Relaxed structures from a DFT study of the reaction I* + H* → HI(g) (recombinative desorption) at facing atoms of two dimer rows (Si-I and Ge-H) on otherwise H-covered Si(001)-2×1

They can include metastable forms and reference structures, such as a clean host or a free molecule. Learned potentials proposed many of the starting structures, and made any amorphous part.

A slab (GeH47ISi111), relaxed in r2SCAN+rVV10 with the first 64 atoms held:
160
Lattice="15.3748 0 0 0 15.3748 0 0 0 25" pbc="T T F"
H 1.922 0.789 6
H 5.766 0.789 6
H 9.609 0.789 6
H 13.453 0.789 6
H 1.922 3.055 6
H 5.766 3.055 6
H 9.609 3.055 6
H 13.453 3.055 6
H 1.922 4.633 6
H 5.766 4.633 6
H 9.609 4.633 6
H 13.453 4.633 6
H 1.922 6.899 6
H 5.766 6.899 6
H 9.609 6.899 6
H 13.453 6.899 6
H 1.922 8.476 6
H 5.766 8.476 6
H 9.609 8.476 6
H 13.453 8.476 6
H 1.922 10.742 6
H 5.766 10.742 6
H 9.609 10.742 6
H 13.453 10.742 6
H 1.922 12.32 6
H 5.766 12.32 6
H 9.609 12.32 6
H 13.453 12.32 6
H 1.922 14.586 6
H 5.766 14.586 6
H 9.609 14.586 6
H 13.453 14.586 6
Si 1.922 1.922 6.968
Si 5.766 1.922 6.968
Si 9.609 1.922 6.968
Si 13.453 1.922 6.968
Si 1.922 5.766 6.968
Si 5.766 5.766 6.968
Si 9.609 5.766 6.968
Si 13.453 5.766 6.968
Si 1.922 9.609 6.968
Si 5.766 9.609 6.968
Si 9.609 9.609 6.968
Si 13.453 9.609 6.968
Si 1.922 13.453 6.968
Si 5.766 13.453 6.968
Si 9.609 13.453 6.968
Si 13.453 13.453 6.968
Si 0 1.922 8.327
Si 3.844 1.922 8.327
Si 7.687 1.922 8.327
Si 11.531 1.922 8.327
Si 0 5.766 8.327
Si 3.844 5.766 8.327
Si 7.687 5.766 8.327
Si 11.531 5.766 8.327
Si 0 9.609 8.327
Si 3.844 9.609 8.327
Si 7.687 9.609 8.327
Si 11.531 9.609 8.327
Si 0 13.453 8.327
Si 3.844 13.453 8.327
Si 7.687 13.453 8.327
Si 11.531 13.453 8.327
Si 3.876 0 9.684
Si 7.655 0 9.684
Si 11.564 0 9.684
Si 15.341 0 9.684
Si 3.874 3.844 9.684
Si 7.654 3.844 9.684
Si 11.564 3.843 9.683
Si 15.342 3.844 9.684
Si 3.875 7.687 9.684
Si 7.654 7.687 9.684
Si 11.567 7.687 9.683
Si 15.345 7.688 9.686
Si 3.874 11.531 9.684
Si 7.655 11.531 9.684
Si 11.565 11.532 9.683
Si 15.342 11.532 9.684
Si 1.921 0 10.957
Si 9.61 0 10.959
Si 1.92 3.844 10.96
Si 9.61 3.842 10.956
Si 1.924 7.687 10.964
Si 9.611 7.687 10.955
Si 1.92 11.53 10.961
Si 9.61 11.532 10.957
Si 5.766 -0.001 11.125
Si 13.453 0 11.127
Si 5.764 3.841 11.123
Si 13.453 3.842 11.125
Si 5.763 7.687 11.125
Si 13.455 7.687 11.128
Si 5.764 11.533 11.123
Si 13.453 11.532 11.125
Si 1.921 1.921 12.273
Si 9.609 1.922 12.275
Si 1.924 5.764 12.28
Si 9.615 5.766 12.27
Si 1.924 9.61 12.28
Si 9.616 9.608 12.27
Si 1.921 13.453 12.274
Si 9.609 13.452 12.275
Si 5.765 1.921 12.527
Si 13.453 1.922 12.528
Si 5.759 5.762 12.523
Si 13.455 5.763 12.527
Si 5.759 9.612 12.523
Si 13.456 9.612 12.527
Si 5.765 13.453 12.527
Si 13.453 13.452 12.528
Si 0.109 1.921 13.768
Si 3.734 1.916 13.766
Si 7.796 1.923 13.768
Si 11.421 1.922 13.769
Si 3.737 5.744 13.771
Si 7.792 5.75 13.751
Si 0.108 5.761 13.771
Si 11.425 5.762 13.768
Si 0.108 9.61 13.771
Si 3.737 9.628 13.771
Si 7.793 9.624 13.752
Si 11.425 9.611 13.769
Si 0.109 13.452 13.768
Si 3.733 13.457 13.766
Si 7.796 13.451 13.768
Si 11.422 13.452 13.769
Si 8.408 7.687 14.934
Si 0.717 -0.001 14.987
Si 3.125 -0.001 14.987
Si 8.404 -0.001 14.987
Si 10.812 0 14.988
Si 0.72 3.84 14.991
Si 3.128 3.83 14.992
Si 8.404 3.843 14.992
Si 10.812 3.843 14.99
Si 0.684 7.686 14.996
Ge 3.131 7.686 15.032
Si 10.818 7.686 14.985
Si 0.719 11.533 14.991
Si 3.128 11.543 14.992
Si 8.404 11.53 14.992
Si 10.812 11.53 14.99
H 7.868 -0.001 16.381
H 0.184 3.838 16.384
H 3.666 3.831 16.384
H 11.349 3.844 16.383
H 7.86 3.851 16.381
H 0.134 7.684 16.383
H 11.309 7.686 16.393
H 0.182 11.532 16.384
H 3.664 11.54 16.385
H 7.86 11.522 16.381
H 11.351 11.528 16.382
H 0.18 15.372 16.38
H 3.663 15.373 16.38
H 11.349 15.373 16.381
H 3.678 7.687 16.465
I 7.447 7.686 17.223

A slab (GeH46Si111), relaxed in r2SCAN+rVV10 with the first 64 atoms held:
158
Lattice="15.3748 0 0 0 15.3748 0 0 0 25" pbc="T T F"
H 1.922 0.789 6
H 5.766 0.789 6
H 9.609 0.789 6
H 13.453 0.789 6
H 1.922 3.055 6
H 5.766 3.055 6
H 9.609 3.055 6
H 13.453 3.055 6
H 1.922 4.633 6
H 5.766 4.633 6
H 9.609 4.633 6
H 13.453 4.633 6
H 1.922 6.899 6
H 5.766 6.899 6
H 9.609 6.899 6
H 13.453 6.899 6
H 1.922 8.476 6
H 5.766 8.476 6
H 9.609 8.476 6
H 13.453 8.476 6
H 1.922 10.742 6
H 5.766 10.742 6
H 9.609 10.742 6
H 13.453 10.742 6
H 1.922 12.32 6
H 5.766 12.32 6
H 9.609 12.32 6
H 13.453 12.32 6
H 1.922 14.586 6
H 5.766 14.586 6
H 9.609 14.586 6
H 13.453 14.586 6
Si 1.922 1.922 6.968
Si 5.766 1.922 6.968
Si 9.609 1.922 6.968
Si 13.453 1.922 6.968
Si 1.922 5.766 6.968
Si 5.766 5.766 6.968
Si 9.609 5.766 6.968
Si 13.453 5.766 6.968
Si 1.922 9.609 6.968
Si 5.766 9.609 6.968
Si 9.609 9.609 6.968
Si 13.453 9.609 6.968
Si 1.922 13.453 6.968
Si 5.766 13.453 6.968
Si 9.609 13.453 6.968
Si 13.453 13.453 6.968
Si 0 1.922 8.327
Si 3.844 1.922 8.327
Si 7.687 1.922 8.327
Si 11.531 1.922 8.327
Si 0 5.766 8.327
Si 3.844 5.766 8.327
Si 7.687 5.766 8.327
Si 11.531 5.766 8.327
Si 0 9.609 8.327
Si 3.844 9.609 8.327
Si 7.687 9.609 8.327
Si 11.531 9.609 8.327
Si 0 13.453 8.327
Si 3.844 13.453 8.327
Si 7.687 13.453 8.327
Si 11.531 13.453 8.327
Si 3.876 0 9.683
Si 7.652 0 9.684
Si 11.572 0 9.685
Si 15.349 0 9.681
Si 3.863 3.841 9.681
Si 7.641 3.846 9.686
Si 11.569 3.849 9.691
Si 15.35 3.842 9.681
Si 3.868 7.687 9.682
Si 7.644 7.687 9.684
Si 11.586 7.687 9.681
Si 15.358 7.687 9.684
Si 3.863 11.533 9.681
Si 7.641 11.529 9.686
Si 11.569 11.525 9.692
Si 15.35 11.533 9.681
Si 9.612 0 10.95
Si 9.618 7.687 10.933
Si 1.924 0 10.961
Si 9.598 3.836 10.958
Si 1.919 3.856 10.97
Si 1.926 7.687 10.975
Si 1.919 11.519 10.97
Si 9.598 11.538 10.959
Si 5.766 0 11.126
Si 13.463 0 11.125
Si 5.749 3.841 11.121
Si 13.465 3.843 11.123
Si 5.757 7.687 11.124
Si 13.472 7.687 11.127
Si 5.749 11.534 11.121
Si 13.465 11.531 11.124
Si 1.927 1.924 12.27
Si 9.614 1.916 12.277
Si 1.95 5.771 12.295
Si 9.646 5.786 12.273
Si 1.95 9.604 12.295
Si 9.646 9.588 12.273
Si 1.927 13.45 12.27
Si 9.614 13.459 12.278
Si 5.752 1.922 12.527
Si 13.476 1.921 12.525
Si 5.68 5.762 12.517
Si 13.515 5.761 12.524
Si 5.68 9.613 12.516
Si 13.516 9.613 12.524
Si 5.752 13.453 12.527
Si 13.476 13.453 12.525
Si 7.727 5.698 13.718
Si 7.726 9.677 13.718
Si 0.125 1.93 13.775
Si 3.729 1.93 13.774
Si 7.792 1.916 13.76
Si 11.439 1.915 13.756
Si 11.481 5.746 13.751
Si 0.149 5.798 13.794
Si 3.706 5.859 13.839
Si 3.706 9.516 13.839
Si 0.149 9.577 13.794
Si 11.482 9.629 13.751
Si 0.125 13.445 13.775
Si 3.729 13.444 13.774
Si 7.792 13.459 13.76
Si 11.44 13.46 13.756
Si 8.55 7.688 14.531
Si 10.905 7.687 14.945
Si 0.725 0 14.985
Si 3.133 0 14.983
Si 8.413 0 14.991
Si 10.822 0 14.985
Si 8.439 3.832 14.978
Si 10.842 3.84 14.978
Si 0.74 3.854 14.986
Si 3.15 3.869 14.974
Si 0.814 7.687 15.039
Si 0.74 11.52 14.986
Si 3.151 11.506 14.974
Si 8.439 11.543 14.978
Si 10.843 11.536 14.978
Ge 3.305 7.688 15.432
H 0.085 7.687 16.347
H 0.189 0 16.379
H 3.667 0 16.377
H 7.879 0 16.385
H 11.358 0 16.378
H 0.201 3.835 16.379
H 3.669 3.828 16.375
H 7.885 3.888 16.361
H 11.362 3.852 16.376
H 11.201 7.687 16.405
H 0.201 11.538 16.379
H 3.669 11.547 16.375
H 7.886 11.486 16.362
H 11.362 11.524 16.377

A slab (GeH48Si111), relaxed in r2SCAN+rVV10 with the first 64 atoms held:
160
Lattice="15.3748 0 0 0 15.3748 0 0 0 25" pbc="T T F"
H 1.922 0.789 6
H 5.766 0.789 6
H 9.609 0.789 6
H 13.453 0.789 6
H 1.922 3.055 6
H 5.766 3.055 6
H 9.609 3.055 6
H 13.453 3.055 6
H 1.922 4.633 6
H 5.766 4.633 6
H 9.609 4.633 6
H 13.453 4.633 6
H 1.922 6.899 6
H 5.766 6.899 6
H 9.609 6.899 6
H 13.453 6.899 6
H 1.922 8.476 6
H 5.766 8.476 6
H 9.609 8.476 6
H 13.453 8.476 6
H 1.922 10.742 6
H 5.766 10.742 6
H 9.609 10.742 6
H 13.453 10.742 6
H 1.922 12.32 6
H 5.766 12.32 6
H 9.609 12.32 6
H 13.453 12.32 6
H 1.922 14.586 6
H 5.766 14.586 6
H 9.609 14.586 6
H 13.453 14.586 6
Si 1.922 1.922 6.968
Si 5.766 1.922 6.968
Si 9.609 1.922 6.968
Si 13.453 1.922 6.968
Si 1.922 5.766 6.968
Si 5.766 5.766 6.968
Si 9.609 5.766 6.968
Si 13.453 5.766 6.968
Si 1.922 9.609 6.968
Si 5.766 9.609 6.968
Si 9.609 9.609 6.968
Si 13.453 9.609 6.968
Si 1.922 13.453 6.968
Si 5.766 13.453 6.968
Si 9.609 13.453 6.968
Si 13.453 13.453 6.968
Si 0 1.922 8.327
Si 3.844 1.922 8.327
Si 7.687 1.922 8.327
Si 11.531 1.922 8.327
Si 0 5.766 8.327
Si 3.844 5.766 8.327
Si 7.687 5.766 8.327
Si 11.531 5.766 8.327
Si 0 9.609 8.327
Si 3.844 9.609 8.327
Si 7.687 9.609 8.327
Si 11.531 9.609 8.327
Si 0 13.453 8.327
Si 3.844 13.453 8.327
Si 7.687 13.453 8.327
Si 11.531 13.453 8.327
Si 3.877 0 9.684
Si 7.655 0 9.684
Si 11.564 0 9.684
Si 15.342 0 9.683
Si 3.876 3.844 9.684
Si 7.655 3.843 9.683
Si 11.564 3.843 9.683
Si 15.342 3.843 9.684
Si 3.877 7.687 9.685
Si 7.654 7.687 9.685
Si 11.565 7.687 9.684
Si 15.344 7.687 9.685
Si 3.876 11.531 9.684
Si 7.655 11.532 9.683
Si 11.564 11.531 9.683
Si 15.342 11.531 9.683
Si 1.922 0 10.957
Si 9.61 0 10.958
Si 1.92 3.844 10.959
Si 9.609 3.843 10.958
Si 1.924 7.687 10.962
Si 9.61 7.687 10.958
Si 1.92 11.531 10.959
Si 9.609 11.531 10.958
Si 5.766 0 11.125
Si 13.453 0 11.126
Si 5.766 3.842 11.124
Si 13.453 3.843 11.125
Si 5.765 7.687 11.128
Si 13.454 7.687 11.126
Si 5.766 11.532 11.124
Si 13.453 11.532 11.124
Si 1.921 1.921 12.273
Si 9.609 1.922 12.274
Si 1.923 5.764 12.277
Si 9.61 5.765 12.273
Si 1.923 9.61 12.277
Si 9.61 9.61 12.273
Si 1.922 13.454 12.273
Si 9.61 13.453 12.274
Si 5.766 1.921 12.527
Si 13.453 1.922 12.527
Si 5.768 5.763 12.527
Si 13.453 5.764 12.526
Si 5.768 9.612 12.527
Si 13.453 9.611 12.526
Si 5.766 13.454 12.527
Si 13.453 13.453 12.527
Si 0.109 1.921 13.767
Si 3.735 1.916 13.766
Si 7.797 1.922 13.767
Si 11.422 1.922 13.767
Si 3.738 5.744 13.764
Si 0.108 5.762 13.77
Si 7.798 5.765 13.767
Si 11.423 5.765 13.767
Si 0.107 9.612 13.77
Si 3.738 9.631 13.764
Si 7.798 9.61 13.767
Si 11.423 9.61 13.767
Si 0.109 13.453 13.767
Si 3.735 13.458 13.766
Si 7.797 13.453 13.767
Si 11.422 13.453 13.767
Si 0.717 0 14.987
Si 3.125 0 14.987
Si 8.405 0 14.987
Si 10.814 0 14.986
Si 0.719 3.841 14.989
Si 3.127 3.832 14.989
Si 8.406 3.844 14.987
Si 10.814 3.844 14.987
Si 0.685 7.687 14.994
Ge 3.131 7.687 15.022
Si 8.406 7.687 14.986
Si 10.813 7.688 14.985
Si 0.719 11.534 14.988
Si 3.127 11.542 14.988
Si 8.406 11.531 14.988
Si 10.814 11.531 14.987
H 0.181 -0.001 16.38
H 3.662 0 16.38
H 7.87 -0.001 16.381
H 11.349 0 16.38
H 0.183 3.839 16.382
H 3.664 3.835 16.382
H 7.871 3.844 16.381
H 11.35 3.844 16.38
H 0.143 7.687 16.384
H 7.871 7.687 16.38
H 11.347 7.688 16.379
H 0.183 11.535 16.382
H 3.664 11.54 16.382
H 7.871 11.53 16.381
H 11.35 11.531 16.38
H 3.682 7.688 16.455

A slab (GeH46Si111), relaxed in r2SCAN+rVV10 with the first 64 atoms held:
158
Lattice="15.3748 0 0 0 15.3748 0 0 0 25" pbc="T T F"
H 1.922 0.789 6
H 5.766 0.789 6
H 9.609 0.789 6
H 13.453 0.789 6
H 1.922 3.055 6
H 5.766 3.055 6
H 9.609 3.055 6
H 13.453 3.055 6
H 1.922 4.633 6
H 5.766 4.633 6
H 9.609 4.633 6
H 13.453 4.633 6
H 1.922 6.899 6
H 5.766 6.899 6
H 9.609 6.899 6
H 13.453 6.899 6
H 1.922 8.476 6
H 5.766 8.476 6
H 9.609 8.476 6
H 13.453 8.476 6
H 1.922 10.742 6
H 5.766 10.742 6
H 9.609 10.742 6
H 13.453 10.742 6
H 1.922 12.32 6
H 5.766 12.32 6
H 9.609 12.32 6
H 13.453 12.32 6
H 1.922 14.586 6
H 5.766 14.586 6
H 9.609 14.586 6
H 13.453 14.586 6
Si 1.922 1.922 6.968
Si 5.766 1.922 6.968
Si 9.609 1.922 6.968
Si 13.453 1.922 6.968
Si 1.922 5.766 6.968
Si 5.766 5.766 6.968
Si 9.609 5.766 6.968
Si 13.453 5.766 6.968
Si 1.922 9.609 6.968
Si 5.766 9.609 6.968
Si 9.609 9.609 6.968
Si 13.453 9.609 6.968
Si 1.922 13.453 6.968
Si 5.766 13.453 6.968
Si 9.609 13.453 6.968
Si 13.453 13.453 6.968
Si 0 1.922 8.327
Si 3.844 1.922 8.327
Si 7.687 1.922 8.327
Si 11.531 1.922 8.327
Si 0 5.766 8.327
Si 3.844 5.766 8.327
Si 7.687 5.766 8.327
Si 11.531 5.766 8.327
Si 0 9.609 8.327
Si 3.844 9.609 8.327
Si 7.687 9.609 8.327
Si 11.531 9.609 8.327
Si 0 13.453 8.327
Si 3.844 13.453 8.327
Si 7.687 13.453 8.327
Si 11.531 13.453 8.327
Si 3.877 0 9.683
Si 7.655 0 9.683
Si 11.564 0 9.684
Si 15.34 0 9.683
Si 3.874 3.844 9.685
Si 7.656 3.843 9.683
Si 11.564 3.843 9.682
Si 15.342 3.844 9.683
Si 3.876 7.687 9.685
Si 7.655 7.687 9.685
Si 11.563 7.687 9.686
Si 15.344 7.687 9.688
Si 3.875 11.531 9.685
Si 7.657 11.532 9.683
Si 11.564 11.531 9.682
Si 15.342 11.531 9.683
Si 1.921 0 10.954
Si 9.61 0 10.957
Si 1.92 3.844 10.961
Si 9.61 3.842 10.958
Si 1.925 7.687 10.966
Si 9.607 7.687 10.963
Si 1.92 11.53 10.961
Si 9.61 11.533 10.958
Si 5.766 0 11.123
Si 13.453 0 11.126
Si 5.767 3.839 11.122
Si 13.452 3.84 11.121
Si 5.765 7.687 11.125
Si 13.453 7.687 11.128
Si 5.767 11.536 11.122
Si 13.452 11.534 11.121
Si 1.921 1.919 12.272
Si 9.61 1.92 12.273
Si 1.919 5.768 12.285
Si 9.612 5.766 12.278
Si 1.919 9.606 12.285
Si 9.612 9.609 12.278
Si 1.921 13.455 12.272
Si 9.61 13.454 12.273
Si 5.766 1.92 12.526
Si 13.452 1.922 12.526
Si 5.768 5.762 12.521
Si 13.451 5.759 12.523
Si 5.768 9.613 12.521
Si 13.451 9.616 12.523
Si 5.766 13.455 12.526
Si 13.453 13.453 12.526
Si 0.109 1.921 13.766
Si 3.734 1.914 13.763
Si 7.797 1.92 13.766
Si 11.422 1.921 13.767
Si 3.747 5.738 13.764
Si 0.099 5.759 13.772
Si 7.79 5.757 13.767
Si 11.426 5.761 13.769
Si 0.099 9.616 13.771
Si 3.747 9.637 13.765
Si 7.79 9.618 13.768
Si 11.426 9.614 13.768
Si 0.109 13.454 13.766
Si 3.734 13.46 13.763
Si 7.797 13.455 13.766
Si 11.422 13.454 13.767
Si 8.428 7.687 14.93
Si 0.717 0 14.986
Si 3.124 0 14.986
Si 8.406 0 14.987
Si 10.814 0 14.986
Si 0.719 3.839 14.989
Si 3.127 3.828 14.987
Si 8.405 3.838 14.989
Si 10.813 3.841 14.988
Si 0.664 7.687 14.992
Ge 3.116 7.687 15
Si 10.825 7.687 14.983
Si 0.719 11.536 14.989
Si 3.127 11.547 14.987
Si 8.405 11.537 14.989
Si 10.813 11.534 14.988
H 0.18 -0.001 16.38
H 3.662 0 16.379
H 7.87 0 16.38
H 11.35 0 16.38
H 0.185 3.835 16.384
H 3.666 3.83 16.379
H 7.868 3.837 16.382
H 11.348 3.84 16.382
H 0.125 7.687 16.383
H 11.352 7.688 16.379
H 0.185 11.539 16.383
H 3.666 11.545 16.379
H 7.868 11.537 16.382
H 11.349 11.535 16.382
